Relaxed structures from a DFT study of HfCp2Cl2 adsorbed on hydroxylated monoclinic HfO2(-111), with 2.3 terminal OH and 2.3 bridging OH per nm²

They can include metastable forms and reference structures, such as a clean host or a free molecule. Learned potentials proposed many of the starting structures, and made any amorphous part.

A slab (C10Cl2H22Hf37O78), relaxed in r2SCAN+rVV10 with the first 45 atoms held:
149
Lattice="11.8704 0 0 -4.9449 11.0328 0 0 0 32" pbc="T T F"
H 5.751 0.775 5.004
H 0.148 4.439 5
H 6.411 8.122 5.001
O 6.536 0.742 5.556
O 0.933 4.409 5.553
O 7.196 8.091 5.554
H 7.313 2.317 5.789
H 1.708 5.995 5.787
H -3.897 9.674 5.787
O 7.827 3.063 6.194
O 2.221 6.74 6.193
O -3.384 10.418 6.194
O 10.59 0.437 6.717
O 4.985 4.115 6.717
O -0.62 7.793 6.717
O 4.18 0.523 6.891
O -1.425 4.201 6.891
O 4.84 7.878 6.891
O 1.743 1.992 7.309
Hf 9.5 2.307 7.263
O 8.008 5.67 7.308
Hf 3.895 5.984 7.263
O 2.403 9.348 7.307
Hf -1.71 9.662 7.263
Hf 6.26 0.164 7.485
O 8.253 0.694 7.528
Hf 3.756 2.563 7.468
Hf 0.655 3.841 7.484
O 2.648 4.372 7.528
Hf -1.849 6.241 7.467
Hf 6.92 7.519 7.484
O -2.957 8.05 7.527
Hf 4.416 9.918 7.467
Hf 0.508 0.409 7.787
Hf 6.774 4.087 7.787
Hf 1.168 7.764 7.787
O 5.817 2.115 8.188
O 0.213 5.793 8.187
O 6.478 9.47 8.187
O -0.555 2.245 8.378
O 5.71 5.923 8.378
O 0.104 9.6 8.378
O 8.502 3.201 8.729
O 2.897 6.879 8.728
O -2.708 10.556 8.728
O 3.697 2.761 9.43
O -1.912 6.443 9.433
O 4.362 10.117 9.438
O 6.612 0.143 9.793
O 1.005 3.824 9.782
O 7.276 7.512 9.797
O 0.208 0.292 9.943
O 6.469 3.975 9.933
O 0.861 7.663 9.94
Hf 5.494 1.975 10.292
Hf -0.116 5.653 10.289
Hf 6.153 9.334 10.3
Hf -0.266 2.273 10.546
Hf 5.995 5.954 10.542
O 4.222 0.414 10.615
O -1.379 4.082 10.617
O 4.887 7.771 10.626
Hf 0.386 9.638 10.585
O 9.628 1.67 10.673
Hf 8.513 3.479 10.747
O 4.02 5.369 10.672
Hf 2.898 7.182 10.747
O -1.591 9.035 10.687
Hf -2.69 10.854 10.754
Hf 8.356 0.113 10.993
Hf 2.755 3.808 10.97
Hf -2.85 7.468 10.992
O 8.035 5.455 11.343
O 1.772 1.796 11.351
O 2.426 9.152 11.363
O 7.235 1.946 11.505
O 1.626 5.645 11.484
O -3.967 9.311 11.547
O 4.565 3.023 11.826
O -1.07 6.665 11.837
O 5.218 10.351 11.855
O -0.284 2.514 12.579
O 5.993 6.209 12.577
O 0.378 9.912 12.614
O 8.81 3.506 12.918
O 3.192 7.201 12.918
O -2.398 10.9 12.943
O 2.42 3.698 13.042
O -3.22 7.298 13.087
O 3.094 11.013 13.089
Hf 1.478 1.692 13.504
Hf 7.76 5.33 13.481
Hf 2.099 9.045 13.518
O -0.008 5.038 13.729
O 5.598 1.391 13.784
Hf 7.587 1.906 13.83
Hf 4.513 3.251 13.779
Hf 1.974 5.601 13.807
Hf -1.12 6.861 13.796
O 6.283 8.732 13.789
Hf -3.575 9.29 13.781
Hf 5.167 10.555 13.815
O 0.26 0.077 14.027
Hf -1.257 3.446 14.044
O 6.532 3.762 14.026
Hf 4.978 7.15 14.007
O 0.895 7.434 14.009
O -1.538 8.839 14.24
Hf -0.634 10.859 14.151
O 9.677 1.55 14.425
O 4.053 5.266 14.424
O 3.277 1.785 14.474
O -2.348 5.307 14.59
O 3.926 9.016 14.567
O 0.423 2.698 15.109
O 6.677 6.351 15.068
O 1.096 10.045 15.12
H 0.939 3.454 15.504
H 1.603 10.779 15.551
O 1.687 4.993 15.729
H 7.448 7.86 15.709
O 7.335 1.328 15.763
O -3.834 8.639 15.811
H 6.644 5.999 15.971
H 8.139 1.289 16.288
H 2.47 4.964 16.285
Cl -1.993 10.825 16.394
H -0.577 8.404 16.726
H 0.206 0.634 16.767
H -2.096 6.222 17.176
H 5.378 9.768 17.537
C -1.092 8.153 17.642
C 0.189 0.115 17.716
Hf -3.457 8.986 17.85
C -1.884 7.016 17.88
Cl 6.706 7.059 17.961
C 6.197 10.165 18.12
H 1.979 0.953 18.747
C 1.142 0.274 18.759
C -1.147 8.976 18.797
H -0.652 9.928 18.914
C -2.406 7.114 19.198
C 6.568 9.718 19.418
H 8.81 6.4 19.668
C -1.934 8.31 19.766
C -4.167 10.447 19.817
H 6.068 8.951 19.986
H -2.14 8.656 20.766
H -3.658 10.359 20.762

A slab (C10Cl2H22Hf37O78), relaxed in r2SCAN+rVV10 with the first 45 atoms held:
149
Lattice="11.8704 0 0 -4.9449 11.0328 0 0 0 32" pbc="T T F"
H 5.751 0.775 5.004
H 0.148 4.439 5
H 6.411 8.122 5.001
O 6.536 0.742 5.556
O 0.933 4.409 5.553
O 7.196 8.091 5.554
H 7.313 2.317 5.789
H 1.708 5.995 5.787
H -3.897 9.674 5.787
O 7.827 3.063 6.194
O 2.221 6.74 6.193
O -3.384 10.418 6.194
O 10.59 0.437 6.717
O 4.985 4.115 6.717
O -0.62 7.793 6.717
O 4.18 0.523 6.891
O -1.425 4.201 6.891
O 4.84 7.878 6.891
O 1.743 1.992 7.309
Hf 9.5 2.307 7.263
O 8.008 5.67 7.308
Hf 3.895 5.984 7.263
O 2.403 9.348 7.307
Hf -1.71 9.662 7.263
Hf 6.26 0.164 7.485
O 8.253 0.694 7.528
Hf 3.756 2.563 7.468
Hf 0.655 3.841 7.484
O 2.648 4.372 7.528
Hf -1.849 6.241 7.467
Hf 6.92 7.519 7.484
O -2.957 8.05 7.527
Hf 4.416 9.918 7.467
Hf 0.508 0.409 7.787
Hf 6.774 4.087 7.787
Hf 1.168 7.764 7.787
O 5.817 2.115 8.188
O 0.213 5.793 8.187
O 6.478 9.47 8.187
O -0.555 2.245 8.378
O 5.71 5.923 8.378
O 0.104 9.6 8.378
O 8.502 3.201 8.729
O 2.897 6.879 8.728
O -2.708 10.556 8.728
O 3.697 2.761 9.431
O -1.912 6.443 9.433
O 4.362 10.116 9.439
O 6.612 0.144 9.793
O 1.006 3.824 9.782
O 7.276 7.512 9.797
O 0.208 0.292 9.943
O 6.469 3.975 9.933
O 0.862 7.663 9.94
Hf 5.494 1.975 10.292
Hf -0.115 5.652 10.289
Hf 6.152 9.334 10.3
Hf -0.266 2.273 10.546
Hf 5.995 5.953 10.543
O 4.222 0.414 10.616
O -1.379 4.082 10.617
O 4.887 7.771 10.626
Hf 0.386 9.638 10.586
O 9.628 1.67 10.673
Hf 8.513 3.479 10.747
O 4.02 5.369 10.673
Hf 2.898 7.182 10.747
O -1.592 9.035 10.687
Hf -2.69 10.854 10.754
Hf 8.356 0.113 10.993
Hf 2.755 3.808 10.971
Hf -2.85 7.467 10.992
O 8.035 5.455 11.343
O 1.773 1.796 11.351
O 2.427 9.152 11.363
O 7.235 1.946 11.506
O 1.626 5.645 11.485
O -3.967 9.311 11.546
O 4.565 3.022 11.827
O -1.069 6.665 11.836
O 5.218 10.351 11.855
O -0.284 2.513 12.578
O 5.993 6.208 12.578
O 0.378 9.91 12.615
O 8.809 3.506 12.918
O 3.192 7.2 12.919
O -2.397 10.9 12.944
O 2.42 3.697 13.043
O -3.22 7.298 13.086
O 3.094 11.013 13.089
Hf 1.478 1.691 13.504
Hf 7.759 5.329 13.481
Hf 2.1 9.044 13.518
O -0.008 5.038 13.728
O 5.597 1.39 13.786
Hf 7.587 1.906 13.83
Hf 4.512 3.25 13.781
Hf 1.974 5.601 13.807
Hf -1.119 6.861 13.795
O 6.283 8.731 13.786
Hf -3.575 9.29 13.778
Hf 5.167 10.555 13.815
O 0.26 0.077 14.026
Hf -1.257 3.445 14.043
O 6.531 3.762 14.027
Hf 4.979 7.15 14.008
O 0.895 7.433 14.009
O -1.541 8.838 14.243
Hf -0.633 10.857 14.153
O 9.677 1.55 14.426
O 4.054 5.265 14.424
O 3.275 1.783 14.477
O -2.348 5.307 14.59
O 3.927 9.016 14.566
O 0.423 2.698 15.109
O 6.68 6.353 15.068
O 1.099 10.044 15.119
H 0.939 3.453 15.504
H 1.605 10.779 15.55
O 1.687 4.993 15.729
H 7.435 7.887 15.716
O 7.336 1.328 15.763
O -3.843 8.663 15.814
H 6.64 6.004 15.972
H 8.14 1.287 16.287
H 2.47 4.963 16.285
Cl -1.956 10.817 16.415
H -0.574 8.397 16.747
H 0.217 0.661 16.804
H -2.134 6.227 17.095
C -1.106 8.122 17.646
H 5.389 9.82 17.634
C 0.222 0.144 17.754
C -1.921 6.991 17.83
Cl 6.642 7.119 17.949
Hf -3.457 8.993 17.855
C 6.231 10.207 18.19
H 2.052 0.964 18.729
C 1.207 0.296 18.769
C -1.167 8.905 18.829
H -0.659 9.844 18.987
C -2.458 7.048 19.143
C 6.638 9.756 19.476
H 8.738 6.331 19.579
C -1.979 8.216 19.762
C -4.078 10.476 19.839
H 6.15 8.995 20.061
H -2.195 8.527 20.77
H -3.538 10.384 20.767

A slab (C10Cl2H22Hf37O78), relaxed in r2SCAN+rVV10 with the first 45 atoms held:
149
Lattice="11.8704 0 0 -4.9449 11.0328 0 0 0 32" pbc="T T F"
H 5.751 0.775 5.004
H 0.148 4.439 5
H 6.411 8.122 5.001
O 6.536 0.742 5.556
O 0.933 4.409 5.553
O 7.196 8.091 5.554
H 7.313 2.317 5.789
H 1.708 5.995 5.787
H -3.897 9.674 5.787
O 7.827 3.063 6.194
O 2.221 6.74 6.193
O -3.384 10.418 6.194
O 10.59 0.437 6.717
O 4.985 4.115 6.717
O -0.62 7.793 6.717
O 4.18 0.523 6.891
O -1.425 4.201 6.891
O 4.84 7.878 6.891
O 1.743 1.992 7.309
Hf 9.5 2.307 7.263
O 8.008 5.67 7.308
Hf 3.895 5.984 7.263
O 2.403 9.348 7.307
Hf -1.71 9.662 7.263
Hf 6.26 0.164 7.485
O 8.253 0.694 7.528
Hf 3.756 2.563 7.468
Hf 0.655 3.841 7.484
O 2.648 4.372 7.528
Hf -1.849 6.241 7.467
Hf 6.92 7.519 7.484
O -2.957 8.05 7.527
Hf 4.416 9.918 7.467
Hf 0.508 0.409 7.787
Hf 6.774 4.087 7.787
Hf 1.168 7.764 7.787
O 5.817 2.115 8.188
O 0.213 5.793 8.187
O 6.478 9.47 8.187
O -0.555 2.245 8.378
O 5.71 5.923 8.378
O 0.104 9.6 8.378
O 8.502 3.201 8.729
O 2.897 6.879 8.728
O -2.708 10.556 8.728
O 3.697 2.761 9.431
O -1.912 6.443 9.433
O 4.362 10.117 9.439
O 6.612 0.144 9.793
O 1.005 3.824 9.782
O 7.276 7.512 9.797
O 0.208 0.292 9.943
O 6.469 3.975 9.933
O 0.861 7.663 9.94
Hf 5.494 1.975 10.292
Hf -0.116 5.652 10.289
Hf 6.153 9.334 10.3
Hf -0.266 2.273 10.546
Hf 5.995 5.953 10.542
O 4.221 0.414 10.615
O -1.379 4.082 10.617
O 4.887 7.771 10.625
Hf 0.386 9.638 10.585
O 9.628 1.669 10.674
Hf 8.513 3.479 10.747
O 4.02 5.369 10.673
Hf 2.898 7.182 10.747
O -1.592 9.035 10.688
Hf -2.691 10.854 10.755
Hf 8.356 0.112 10.993
Hf 2.755 3.808 10.971
Hf -2.85 7.468 10.992
O 8.035 5.455 11.344
O 1.772 1.796 11.351
O 2.427 9.152 11.363
O 7.235 1.945 11.505
O 1.625 5.645 11.485
O -3.968 9.31 11.548
O 4.565 3.022 11.826
O -1.07 6.665 11.836
O 5.218 10.349 11.857
O -0.284 2.513 12.579
O 5.994 6.211 12.577
O 0.379 9.912 12.613
O 8.809 3.506 12.918
O 3.191 7.201 12.918
O -2.398 10.901 12.943
O 2.419 3.698 13.043
O -3.221 7.298 13.087
O 3.094 11.013 13.089
Hf 1.477 1.691 13.505
Hf 7.759 5.33 13.482
Hf 2.099 9.045 13.517
O -0.008 5.038 13.728
O 5.597 1.391 13.784
Hf 7.587 1.906 13.829
Hf 4.512 3.251 13.78
Hf 1.974 5.601 13.807
Hf -1.12 6.861 13.795
O 6.284 8.732 13.795
Hf -3.575 9.29 13.783
Hf 5.167 10.555 13.816
O 0.26 0.077 14.028
Hf -1.258 3.446 14.043
O 6.531 3.762 14.026
Hf 4.978 7.149 14.007
O 0.895 7.434 14.009
Hf -0.633 10.859 14.148
O -1.537 8.839 14.237
O 9.676 1.55 14.426
O 4.052 5.266 14.423
O 3.275 1.784 14.476
O -2.349 5.307 14.59
O 3.925 9.015 14.566
O 0.421 2.699 15.11
O 6.674 6.351 15.07
O 1.096 10.045 15.118
H 0.937 3.454 15.505
H 1.603 10.78 15.549
O 1.686 4.994 15.729
H 7.45 7.867 15.72
O 7.334 1.327 15.762
O -3.825 8.641 15.817
H 6.653 6.004 15.976
H 8.138 1.286 16.287
H 2.469 4.964 16.286
Cl -1.979 10.819 16.398
H -0.525 8.404 16.663
H 0.189 0.586 16.851
H -2.034 6.207 17.09
C -1.024 8.129 17.581
H 5.432 9.686 17.688
C 0.223 0.062 17.797
C -1.809 6.985 17.806
Hf -3.386 8.95 17.853
Cl 6.782 7.013 17.973
C 6.269 10.092 18.235
C 1.22 0.233 18.796
H 2.043 0.928 18.75
C -1.059 8.926 18.756
H -0.565 9.876 18.885
C -2.304 7.05 19.137
C 6.712 9.64 19.51
H 8.92 6.326 19.604
C -1.824 8.234 19.724
C -4.021 10.391 19.862
H 6.258 8.857 20.093
H -2.012 8.554 20.735
H -3.461 10.304 20.779

A slab (C10Cl2H22Hf37O78), relaxed in r2SCAN+rVV10 with the first 45 atoms held:
149
Lattice="11.8704 0 0 -4.9449 11.0328 0 0 0 32" pbc="T T F"
H 5.751 0.775 5.004
H 0.148 4.439 5
H 6.411 8.122 5.001
O 6.536 0.742 5.556
O 0.933 4.409 5.553
O 7.196 8.091 5.554
H 7.313 2.317 5.789
H 1.708 5.995 5.787
H -3.897 9.674 5.787
O 7.827 3.063 6.194
O 2.221 6.74 6.193
O -3.384 10.418 6.194
O 10.59 0.437 6.717
O 4.985 4.115 6.717
O -0.62 7.793 6.717
O 4.18 0.523 6.891
O -1.425 4.201 6.891
O 4.84 7.878 6.891
O 1.743 1.992 7.309
Hf 9.5 2.307 7.263
O 8.008 5.67 7.308
Hf 3.895 5.984 7.263
O 2.403 9.348 7.307
Hf -1.71 9.662 7.263
Hf 6.26 0.164 7.485
O 8.253 0.694 7.528
Hf 3.756 2.563 7.468
Hf 0.655 3.841 7.484
O 2.648 4.372 7.528
Hf -1.849 6.241 7.467
Hf 6.92 7.519 7.484
O -2.957 8.05 7.527
Hf 4.416 9.918 7.467
Hf 0.508 0.409 7.787
Hf 6.774 4.087 7.787
Hf 1.168 7.764 7.787
O 5.817 2.115 8.188
O 0.213 5.793 8.187
O 6.478 9.47 8.187
O -0.555 2.245 8.378
O 5.71 5.923 8.378
O 0.104 9.6 8.378
O 8.502 3.201 8.729
O 2.897 6.879 8.728
O -2.708 10.556 8.728
O 3.694 2.765 9.43
O -1.903 6.452 9.444
O 4.366 10.12 9.431
O 6.615 0.145 9.775
O 1.005 3.836 9.799
O 7.282 7.502 9.805
O 0.205 0.295 9.939
O 6.468 3.983 9.944
O 0.866 7.653 9.94
Hf 5.494 1.971 10.285
Hf -0.133 5.668 10.311
Hf 6.165 9.329 10.296
Hf -0.27 2.277 10.545
Hf 0.392 9.631 10.536
O 4.22 0.41 10.6
O -1.383 4.088 10.616
Hf 5.995 5.965 10.589
O 4.887 7.77 10.594
O 9.629 1.681 10.67
O 4.015 5.359 10.69
Hf 2.926 7.186 10.741
O -1.581 9.028 10.686
Hf 8.505 3.497 10.75
Hf -2.7 10.837 10.75
Hf 8.368 0.122 10.969
Hf 2.756 3.786 10.973
Hf -2.838 7.466 11.024
O 1.769 1.783 11.347
O 2.438 9.155 11.337
O 8.029 5.475 11.364
O 7.23 1.947 11.486
O 1.639 5.647 11.513
O -3.974 9.3 11.523
O 4.537 2.989 11.826
O 5.219 10.35 11.848
O -1.059 6.644 11.9
O -0.273 2.538 12.581
O 5.965 6.246 12.624
O 0.387 9.915 12.553
O 8.802 3.486 12.895
O 3.245 7.23 12.933
O -2.409 10.879 12.921
O 8.042 0.003 13.057
O 2.393 3.645 13.074
O -3.164 7.346 13.121
Hf 1.477 1.669 13.493
Hf 7.711 5.355 13.497
Hf 2.142 9.059 13.475
O 5.6 1.384 13.726
Hf 1.994 5.65 13.673
Hf 7.591 1.925 13.791
Hf 4.497 3.191 13.781
O 0.046 5.055 13.828
O 6.25 8.751 13.83
Hf -3.618 9.273 13.842
Hf 5.159 10.579 13.808
Hf -1.106 6.875 13.915
O 0.906 7.475 13.906
O 0.248 0.098 14.011
Hf -1.277 3.468 14.031
O 6.505 3.755 13.991
Hf -0.598 10.822 14.015
Hf 4.997 7.168 14.204
O 4.047 5.17 14.312
O 9.668 1.579 14.426
O -1.522 8.941 14.428
O -2.359 5.277 14.506
O 3.257 1.666 14.579
O 3.904 9.082 14.561
O 0.409 2.678 15.131
O 6.767 6.365 15.088
O 1.098 10.092 15.055
H 7.265 7.087 15.547
H 1.607 10.854 15.454
H 0.898 3.392 15.561
O 7.301 1.313 15.721
H 3.001 5.369 15.804
O 2.051 5.613 15.806
O -3.843 8.684 15.772
H 8.094 1.271 16.262
H -3.03 8.609 16.279
Cl -0.598 6.229 16.719
H 0.116 8.947 16.81
H 2.757 9.284 16.846
Cl 4.36 6.953 16.877
H 2.441 3.262 17.192
Hf 1.777 6.472 17.73
C 0.76 8.757 17.651
C 2.15 8.935 17.666
C 2.248 3.9 18.042
H 0.037 3.826 18.231
C 0.986 4.195 18.588
H 4.283 4.625 18.571
C 3.222 4.618 18.767
C 0.371 8.219 18.91
C 2.632 8.508 18.938
H -0.634 7.949 19.194
H 3.664 8.506 19.25
C 1.172 5.09 19.67
C 1.52 8.128 19.713
C 2.564 5.343 19.785
H 0.394 5.477 20.309
H 3.048 5.956 20.527
H 1.55 7.763 20.728

A slab (C10Cl2H22Hf37O78), relaxed in r2SCAN+rVV10 with the first 45 atoms held:
149
Lattice="11.8704 0 0 -4.9449 11.0328 0 0 0 32" pbc="T T F"
H 5.751 0.775 5.004
H 0.148 4.439 5
H 6.411 8.122 5.001
O 6.536 0.742 5.556
O 0.933 4.409 5.553
O 7.196 8.091 5.554
H 7.313 2.317 5.789
H 1.708 5.995 5.787
H -3.897 9.674 5.787
O 7.827 3.063 6.194
O 2.221 6.74 6.193
O -3.384 10.418 6.194
O 10.59 0.437 6.717
O 4.985 4.115 6.717
O -0.62 7.793 6.717
O 4.18 0.523 6.891
O -1.425 4.201 6.891
O 4.84 7.878 6.891
O 1.743 1.992 7.309
Hf 9.5 2.307 7.263
O 8.008 5.67 7.308
Hf 3.895 5.984 7.263
O 2.403 9.348 7.307
Hf -1.71 9.662 7.263
Hf 6.26 0.164 7.485
O 8.253 0.694 7.528
Hf 3.756 2.563 7.468
Hf 0.655 3.841 7.484
O 2.648 4.372 7.528
Hf -1.849 6.241 7.467
Hf 6.92 7.519 7.484
O -2.957 8.05 7.527
Hf 4.416 9.918 7.467
Hf 0.508 0.409 7.787
Hf 6.774 4.087 7.787
Hf 1.168 7.764 7.787
O 5.817 2.115 8.188
O 0.213 5.793 8.187
O 6.478 9.47 8.187
O -0.555 2.245 8.378
O 5.71 5.923 8.378
O 0.104 9.6 8.378
O 8.502 3.201 8.729
O 2.897 6.879 8.728
O -2.708 10.556 8.728
O 3.699 2.768 9.434
O -1.903 6.45 9.439
O 4.359 10.12 9.433
O 6.614 0.146 9.784
O 1.005 3.833 9.791
O 7.279 7.503 9.792
O 0.205 0.301 9.942
O 6.47 3.976 9.937
O 0.864 7.652 9.94
Hf 5.492 1.977 10.293
Hf -0.12 5.659 10.306
Hf 6.154 9.331 10.293
Hf 5.998 5.955 10.539
Hf 0.393 9.631 10.545
O 4.225 0.414 10.612
Hf -0.271 2.284 10.566
O -1.384 4.09 10.611
O 4.883 7.768 10.611
O 9.628 1.676 10.683
O 4.017 5.361 10.673
O -1.583 9.037 10.684
Hf -2.699 10.856 10.747
Hf 8.516 3.487 10.754
Hf 2.905 7.171 10.751
Hf 8.359 0.113 10.984
Hf 2.753 3.8 10.982
Hf -2.838 7.471 10.998
O 1.767 1.804 11.345
O 8.037 5.465 11.352
O 2.431 9.144 11.353
O 7.236 1.947 11.502
O 1.624 5.629 11.519
O -3.972 9.31 11.506
O 4.554 3.009 11.841
O 5.207 10.35 11.842
O -1.055 6.666 11.879
O -0.279 2.566 12.601
O 5.979 6.213 12.566
O 0.392 9.901 12.571
O 8.811 3.505 12.929
O 3.199 7.198 12.921
O -2.404 10.899 12.906
O 2.436 3.669 13.081
O -3.19 7.343 13.088
O 3.077 11.003 13.08
Hf 1.472 1.689 13.497
Hf 7.734 5.35 13.484
Hf 2.129 9.035 13.511
O 5.605 1.398 13.735
Hf 7.6 1.92 13.798
Hf 4.504 3.211 13.801
O -0.007 5.073 13.849
Hf 1.979 5.606 13.806
O 6.26 8.743 13.755
Hf -3.619 9.297 13.78
Hf 5.152 10.559 13.802
Hf -1.123 6.895 13.866
O 0.243 0.096 13.986
O 6.513 3.774 14.019
Hf 5.004 7.145 14.026
O 0.907 7.452 14.006
Hf -0.599 10.834 14.023
Hf -1.271 3.465 14.12
O 9.67 1.526 14.373
O 4.074 5.248 14.416
O -1.55 8.954 14.365
O -2.374 5.338 14.519
O 3.276 1.669 14.568
O 3.919 9.012 14.578
O 0.493 2.687 15.089
O 6.692 6.401 15.097
O 1.073 10.074 15.102
H 7.217 7.174 15.437
H 0.999 3.432 15.496
H 1.593 10.82 15.499
O 7.314 1.362 15.742
O -3.862 8.703 15.73
O 1.808 4.996 15.765
H 2.697 4.897 16.122
H -2.999 8.59 16.145
H 8.127 1.347 16.256
Cl 9.933 3.338 16.862
H 7.241 4.946 16.9
Cl -1.161 7.061 16.86
H 7.831 7.421 17.664
H 1.242 5.633 17.807
C 7.58 5.231 17.885
H 0.513 3.138 18.317
C 7.897 6.541 18.287
Hf -1.814 5.263 18.365
C 0.678 5.316 18.672
C 0.276 3.994 18.929
H 7.664 3.295 18.982
C 7.805 4.366 18.987
C 8.354 6.492 19.63
C 0.11 6.147 19.673
H 0.216 7.22 19.734
C -0.565 3.998 20.072
C 8.262 5.143 20.069
H -3.199 7.335 20.225
H -1.042 3.136 20.515
C -0.637 5.333 20.548
H 8.507 4.773 21.052
H -1.178 5.67 21.418

The free adsorbate (C10Cl2H10Hf), relaxed in r2SCAN+rVV10:
23
C10Cl2H10Hf
Hf -0.155 -0.116 -0.652
C -0.616 1.817 0.839
C -1.354 2.084 -0.336
C -2.354 1.101 -0.461
C -2.264 0.239 0.661
C -1.198 0.682 1.467
H 0.22 2.391 1.206
H -1.144 2.865 -1.047
H -3.043 0.995 -1.284
H -2.881 -0.627 0.84
H -0.875 0.235 2.394
C 2.321 -0.137 -0.266
C 1.711 -0.32 0.991
C 1.037 -1.569 0.973
C 1.273 -2.169 -0.286
C 2.045 -1.282 -1.057
H 2.874 0.732 -0.586
H 1.742 0.372 1.817
H 0.469 -2 1.784
H 0.873 -3.112 -0.619
H 2.34 -1.423 -2.085
Cl -1.504 -1.821 -1.657
Cl 0.483 1.062 -2.635
